Relaxed structures: P63/mmc K3P(10-10) on I-42d CuInS2(103)

2 cells of K3P(10-10) on 2 of CuInS2(103), with [1-210] along [010]; the film is strained by −0.3% and −2.6% in the plane and +1.7% along its normal. The learned potential PET-MAD placed the film on the substrate, for up to three pairs of terminations. DFT then relaxed up to 6 Å on each side of the interface, with the rest of the substrate held and the rest of the film rigid, and the same atoms of each slab alone.

The interface (32 Cu, 32 In, 60 K, 20 P and 64 S atoms), relaxed in r2SCAN+rVV10:
208
Lattice="5.4971 0 0 0 19.8802 0 0 0 64" pbc="T T F"
S 1.48 9.697 7.286
S 4.228 19.637 7.286
Cu 2.813 1.105 8.071
S 1.555 6.146 8.06
Cu 0.065 11.045 8.071
S 4.303 16.087 8.06
Cu 0.409 8.055 8.407
Cu 3.158 17.995 8.407
In 0.388 4.387 9.088
In 3.136 14.327 9.088
S 1.416 2.138 9.287
S 4.165 12.078 9.287
In 5.398 0.118 9.383
In 2.65 10.058 9.383
S 4.122 8.059 9.789
S 1.374 17.999 9.789
Cu 2.554 6.288 10.095
Cu 5.303 16.228 10.095
S 3.955 4.421 10.627
S 1.206 14.361 10.627
Cu 2.846 2.458 11.092
Cu 0.097 12.398 11.092
S 4.157 0.634 11.512
S 1.408 10.574 11.512
In 5.477 8.569 11.795
In 2.728 18.509 11.795
S 1.538 6.65 12.162
S 4.286 16.59 12.162
In 0 4.74 12.577
In 2.748 14.681 12.577
S 1.374 2.693 12.872
S 4.123 12.633 12.872
Cu 0 0.91 13.345
Cu 2.748 10.85 13.345
S 3.963 8.935 13.729
S 1.215 18.875 13.729
Cu 2.748 7.02 14.112
Cu 0 16.96 14.112
S 4.123 5.238 14.585
S 1.374 15.178 14.585
In 2.748 3.19 14.88
In 0 13.13 14.88
S 4.282 1.275 15.264
S 1.534 11.215 15.264
In 0 9.3 15.647
In 2.748 19.241 15.647
S 1.374 7.253 15.942
S 4.123 17.193 15.942
Cu 0 5.47 16.415
Cu 2.748 15.41 16.415
S 1.215 3.555 16.798
S 3.963 13.495 16.798
Cu 0 1.64 17.182
Cu 2.748 11.58 17.182
S 4.123 9.798 17.655
S 1.374 19.738 17.655
In 2.748 7.75 17.95
In 0 17.69 17.95
S 4.282 5.835 18.333
S 1.534 15.775 18.333
In 2.748 3.92 18.717
In 0 13.86 18.717
S 4.123 1.873 19.012
S 1.374 11.813 19.012
Cu 2.748 0.09 19.485
Cu 0 10.03 19.485
S 1.215 8.115 19.868
S 3.963 18.055 19.868
Cu 0 6.2 20.252
Cu 2.748 16.14 20.252
S 1.374 4.418 20.725
S 4.123 14.358 20.725
In 0 2.37 21.02
In 2.748 12.31 21.02
S 1.534 0.455 21.403
S 4.282 10.395 21.403
In 2.748 8.48 21.787
In 0 18.42 21.787
S 4.123 6.433 22.082
S 1.374 16.373 22.082
Cu 2.748 4.65 22.555
Cu 0 14.59 22.555
S 3.963 2.735 22.938
S 1.215 12.675 22.938
Cu 2.748 0.82 23.322
Cu 0 10.76 23.322
S 1.374 8.978 23.795
S 4.123 18.918 23.795
In 0 6.93 24.089
In 2.748 16.87 24.089
S 1.534 5.015 24.473
S 4.282 14.955 24.473
In 0 3.1 24.857
In 2.748 13.04 24.857
S 1.374 1.053 25.152
S 4.123 10.993 25.152
Cu 2.748 9.21 25.624
Cu 0 19.15 25.624
S 3.987 7.308 26.021
S 1.229 17.228 26.018
Cu 2.689 5.436 26.447
Cu 5.431 15.362 26.526
S 4.083 3.612 26.772
S 1.426 13.584 26.924
In 2.741 1.508 27.103
In 5.481 11.565 27.097
S 1.595 9.692 27.53
S 4.266 19.511 27.583
In 0.093 7.757 27.887
In 2.708 17.539 28.023
S 1.449 5.702 28.384
S 4.176 15.585 28.469
Cu 0.032 3.945 28.605
Cu 2.727 13.81 28.885
S 1.361 2.055 29.102
S 4.149 11.873 29.197
Cu 2.717 9.925 29.527
Cu 5.383 0.136 29.589
In 3.74 5.527 29.788
S 4.143 8.086 29.849
S 1.153 18.105 29.823
In 3.901 2.463 29.969
In 0.968 12.102 30.207
In 5.231 16.229 30.828
S 1.619 14.335 30.884
S 4.419 0.765 31.641
K 1.14 7.035 31.574
S 1.663 10.247 31.561
K 1.368 2.489 32.245
S 3.677 5.189 32.354
K 2.313 18.653 32.455
K 4.372 9.721 32.576
K 4.148 13.125 32.962
P 4.554 16.498 33.186
P 3.946 6.781 33.825
K 4.075 2.706 34.103
K 1.649 14.967 34.08
K 1.424 8.94 34.853
K 1.293 5.25 35.108
K 0.555 18.746 35.254
P 1.206 12.059 35.361
P 1.302 1.978 35.534
K 4.026 16.264 36.698
K 3.981 11.891 36.784
K 4.029 6.992 36.95
K 4.009 1.621 37.054
K 1.267 0.314 38.518
K 1.266 3.692 38.518
K 1.267 10.254 38.518
K 1.266 13.632 38.518
P 1.267 6.972 38.578
P 1.267 16.912 38.578
P 4.014 2.004 40.124
P 4.014 11.944 40.124
K 4.014 5.281 40.182
K 4.016 8.666 40.184
K 4.014 15.221 40.182
K 4.016 18.606 40.184
K 1.266 2.003 41.809
K 1.266 11.944 41.809
K 1.267 6.973 41.859
K 1.267 16.913 41.859
K 4.015 0.314 43.485
K 4.014 3.692 43.485
P 4.015 6.972 43.545
K 4.015 10.254 43.485
K 4.014 13.632 43.485
P 4.015 16.912 43.545
P 1.266 2.004 45.091
K 1.265 5.281 45.15
P 1.266 11.944 45.091
K 1.265 15.221 45.15
K 1.268 8.666 45.151
K 1.268 18.606 45.151
K 4.015 2.003 46.777
K 4.015 6.973 46.826
K 4.015 11.944 46.777
K 4.015 16.913 46.826
K 1.267 0.314 48.452
K 1.266 3.692 48.452
P 1.267 6.972 48.512
K 1.267 10.254 48.452
K 1.266 13.632 48.452
P 1.267 16.912 48.512
P 4.014 2.004 50.058
K 4.014 5.281 50.117
K 4.016 8.666 50.118
P 4.014 11.944 50.058
K 4.014 15.221 50.117
K 4.016 18.606 50.118
K 1.267 1.995 51.673
K 1.267 11.935 51.673
K 1.263 6.971 51.913
K 1.263 16.912 51.913
K 4.015 0.301 53.389
K 4.009 3.698 53.383
K 4.015 10.241 53.389
K 4.009 13.638 53.383
P 4.01 6.969 53.635
P 4.01 16.909 53.635
P 1.258 1.999 54.905
P 1.258 11.939 54.905
K 1.26 5.245 55.221
K 1.27 8.702 55.235
K 1.26 15.185 55.221
K 1.27 18.642 55.235
K 4.021 2.007 56.722
K 4.021 11.947 56.722

The strained slab of P63/mmc K3P(10-10) alone (60 K and 20 P atoms), relaxed in r2SCAN+rVV10:
80
Lattice="5.4971 0 0 0 19.8802 0 0 0 38.4" pbc="T T F"
K 1.282 6.988 6.811
K 1.282 16.928 6.811
K 4.031 0.282 8.329
K 4.034 3.745 8.32
K 4.031 10.222 8.329
K 4.034 13.685 8.32
P 4.036 6.983 8.612
P 4.036 16.924 8.612
P 1.284 2.014 9.907
P 1.284 11.954 9.907
K 1.284 5.293 10.114
K 1.283 8.672 10.12
K 1.284 15.233 10.114
K 1.283 18.612 10.12
K 4.032 2.016 11.627
K 4.032 11.956 11.627
K 4.034 6.98 11.819
K 4.034 16.921 11.819
K 1.286 0.329 13.399
K 1.285 3.706 13.399
K 1.286 10.269 13.399
K 1.285 13.647 13.399
P 1.286 6.987 13.458
P 1.286 16.927 13.458
P 4.033 2.019 15.005
P 4.033 11.959 15.005
K 4.032 5.296 15.063
K 4.035 8.681 15.065
K 4.032 15.236 15.063
K 4.035 18.621 15.065
K 1.285 2.018 16.69
K 1.286 6.987 16.74
K 1.285 11.958 16.69
K 1.286 16.928 16.74
K 4.034 0.329 18.366
K 4.033 3.706 18.366
P 4.034 6.987 18.425
K 4.034 10.269 18.366
K 4.033 13.647 18.366
P 4.034 16.927 18.425
P 1.285 2.019 19.972
K 1.284 5.296 20.03
K 1.287 8.681 20.032
P 1.285 11.959 19.972
K 1.284 15.236 20.03
K 1.287 18.621 20.032
K 4.034 2.018 21.657
K 4.034 6.987 21.707
K 4.034 11.958 21.657
K 4.034 16.928 21.707
K 1.286 0.329 23.333
K 1.285 3.706 23.333
K 1.286 10.269 23.333
K 1.285 13.647 23.333
P 1.286 6.987 23.392
P 1.286 16.927 23.392
P 4.033 2.019 24.939
P 4.033 11.959 24.939
K 4.032 5.296 24.997
K 4.035 8.681 24.999
K 4.032 15.236 24.997
K 4.035 18.621 24.999
K 1.285 2.01 26.554
K 1.285 11.95 26.554
K 1.282 6.986 26.794
K 1.282 16.926 26.794
K 4.033 0.315 28.27
K 4.028 3.713 28.264
K 4.033 10.255 28.27
K 4.028 13.653 28.264
P 4.029 6.984 28.515
P 4.029 16.924 28.515
P 1.277 2.014 29.785
P 1.277 11.954 29.785
K 1.279 5.259 30.102
K 1.289 8.717 30.116
K 1.279 15.199 30.102
K 1.289 18.657 30.116
K 4.04 2.022 31.603
K 4.04 11.962 31.603

The interface (32 Cu, 32 In, 60 K, 20 P and 64 S atoms), relaxed in r2SCAN+rVV10:
208
Lattice="5.4971 0 0 0 19.8802 0 0 0 64" pbc="T T F"
S 1.615 1.602 7.339
S 4.363 11.542 7.339
S 4.259 7.577 8.153
S 1.511 17.517 8.153
In 3.168 9.812 8.289
In 0.419 19.752 8.289
S 4.051 3.594 9.041
S 1.302 13.534 9.041
In 3.095 5.795 9.268
In 0.346 15.735 9.268
Cu 2.523 1.773 9.365
Cu 5.271 11.713 9.365
S 1.226 9.82 9.843
S 3.974 19.76 9.843
Cu 5.376 7.92 10.135
Cu 2.628 17.86 10.135
S 1.232 6.123 10.795
S 3.981 16.063 10.795
In 5.492 3.933 10.995
In 2.744 13.873 10.995
S 1.545 2.067 11.432
S 4.294 12.007 11.432
In 5.454 0.182 11.805
In 2.705 10.123 11.805
S 4.119 8.098 12.082
S 1.37 18.038 12.082
Cu 2.752 6.288 12.532
Cu 0.004 16.229 12.532
S 3.963 4.375 12.952
S 1.215 14.316 12.952
Cu 2.748 2.46 13.336
Cu 0 12.4 13.336
S 4.123 0.678 13.809
S 1.374 10.618 13.809
In 0 8.57 14.104
In 2.748 18.511 14.104
S 1.534 6.655 14.487
S 4.282 16.595 14.487
In 0 4.74 14.871
In 2.748 14.681 14.871
S 1.374 2.693 15.166
S 4.123 12.633 15.166
Cu 0 0.91 15.639
Cu 2.748 10.85 15.639
S 3.963 8.935 16.022
S 1.215 18.875 16.022
Cu 2.748 7.02 16.406
Cu 0 16.96 16.406
S 4.123 5.238 16.879
S 1.374 15.178 16.879
In 2.748 3.19 17.174
In 0 13.13 17.174
S 4.282 1.275 17.557
S 1.534 11.215 17.557
In 0 9.3 17.941
In 2.748 19.241 17.941
S 1.374 7.253 18.236
S 4.123 17.193 18.236
Cu 0 5.47 18.708
Cu 2.748 15.41 18.708
S 1.215 3.555 19.092
S 3.963 13.495 19.092
Cu 0 1.64 19.476
Cu 2.748 11.58 19.476
S 4.123 9.798 19.949
S 1.374 19.738 19.949
In 2.748 7.75 20.243
In 0 17.69 20.243
S 4.282 5.835 20.627
S 1.534 15.775 20.627
In 2.748 3.92 21.011
In 0 13.86 21.011
S 4.123 1.873 21.305
S 1.374 11.813 21.305
Cu 2.748 0.09 21.778
Cu 0 10.03 21.778
S 1.215 8.115 22.162
S 3.963 18.055 22.162
Cu 0 6.2 22.546
Cu 2.748 16.14 22.546
S 1.374 4.418 23.019
S 4.123 14.358 23.019
In 0 2.37 23.313
In 2.748 12.31 23.313
S 1.534 0.455 23.697
S 4.282 10.395 23.697
In 2.748 8.48 24.081
In 0 18.42 24.081
S 4.123 6.433 24.375
S 1.374 16.373 24.375
Cu 2.748 4.65 24.848
Cu 0 14.59 24.848
S 3.963 2.735 25.232
S 1.215 12.675 25.232
Cu 2.748 0.82 25.616
Cu 0 10.76 25.616
S 1.374 8.978 26.089
S 4.123 18.918 26.089
In 5.42 6.984 26.495
In 2.669 16.915 26.489
S 1.568 5.105 26.75
S 4.269 15.016 26.749
In 0.091 3.161 27.036
In 2.777 13.093 27.083
S 4.038 10.975 27.35
S 1.323 1.04 27.36
Cu 0 19.139 27.947
Cu 2.785 9.132 27.98
S 1.131 17.207 28.444
S 4.046 7.279 28.561
Cu 2.631 5.435 28.73
Cu 5.205 15.387 28.832
S 4.189 3.677 29.022
S 1.289 13.617 29.019
In 2.871 1.545 29.229
In 5.485 11.482 29.292
S 3.913 19.246 29.648
S 1.196 9.365 29.654
Cu 0.677 3.972 30.088
Cu 3.246 13.818 30.16
Cu 0.075 0.563 30.278
Cu 2.728 10.722 30.268
S 1.785 5.726 30.811
S 4.081 15.761 30.775
In 2.016 17.235 30.832
In 5.27 7.205 30.913
S 1.363 2.039 31.146
S 4.08 12.028 31.274
K 0.906 14.023 32.191
K 4.031 3.495 32.264
K 2.388 8.669 32.394
K 4.235 18.893 32.615
P 1.442 17.424 33.264
P 5.012 7.452 33.414
K 5.452 10.938 33.782
K 0.916 1.077 33.953
K 2.144 5.33 34.034
K 3.664 15.108 33.965
P 3.426 2.308 35.303
P 2.861 12.247 35.286
K 2.91 9.045 35.653
K 3.302 18.968 35.72
K 0.139 7.032 36.714
K 0.606 16.838 36.656
K 0.209 12.618 36.837
K 0.547 2.775 36.867
K 3.117 0.936 38.505
K 3.116 4.313 38.506
K 3.117 10.876 38.505
K 3.116 14.253 38.506
P 3.116 7.594 38.565
P 3.116 17.534 38.565
P 0.367 2.626 40.112
P 0.367 12.566 40.112
K 0.366 5.902 40.17
K 0.369 9.287 40.172
K 0.366 15.843 40.17
K 0.369 19.228 40.172
K 3.116 2.625 41.797
K 3.116 7.594 41.847
K 3.116 12.565 41.797
K 3.116 17.534 41.847
K 0.368 0.936 43.473
K 0.367 4.313 43.473
P 0.368 7.594 43.532
K 0.368 10.876 43.473
K 0.367 14.253 43.473
P 0.368 17.534 43.532
P 3.115 2.626 45.079
K 3.115 5.902 45.137
K 3.118 9.287 45.139
P 3.115 12.566 45.079
K 3.115 15.843 45.137
K 3.118 19.228 45.139
K 0.367 2.625 46.764
K 0.368 7.594 46.814
K 0.367 12.565 46.764
K 0.368 17.534 46.814
K 3.117 0.936 48.44
K 3.116 4.313 48.44
K 3.117 10.876 48.44
K 3.116 14.253 48.44
P 3.116 7.594 48.499
P 3.116 17.534 48.499
P 0.367 2.626 50.046
P 0.367 12.566 50.046
K 0.366 5.902 50.104
K 0.369 9.287 50.106
K 0.366 15.843 50.104
K 0.369 19.228 50.106
K 3.116 2.616 51.661
K 3.116 12.557 51.661
K 3.113 7.593 51.901
K 3.113 17.533 51.901
K 0.367 0.922 53.377
K 0.361 4.32 53.371
K 0.367 10.862 53.377
K 0.361 14.26 53.371
P 0.363 7.591 53.622
P 0.363 17.531 53.622
P 3.108 2.621 54.892
P 3.108 12.561 54.892
K 3.109 5.866 55.209
K 3.12 9.324 55.223
K 3.109 15.806 55.209
K 3.12 19.264 55.223
K 0.374 2.629 56.71
K 0.374 12.569 56.71
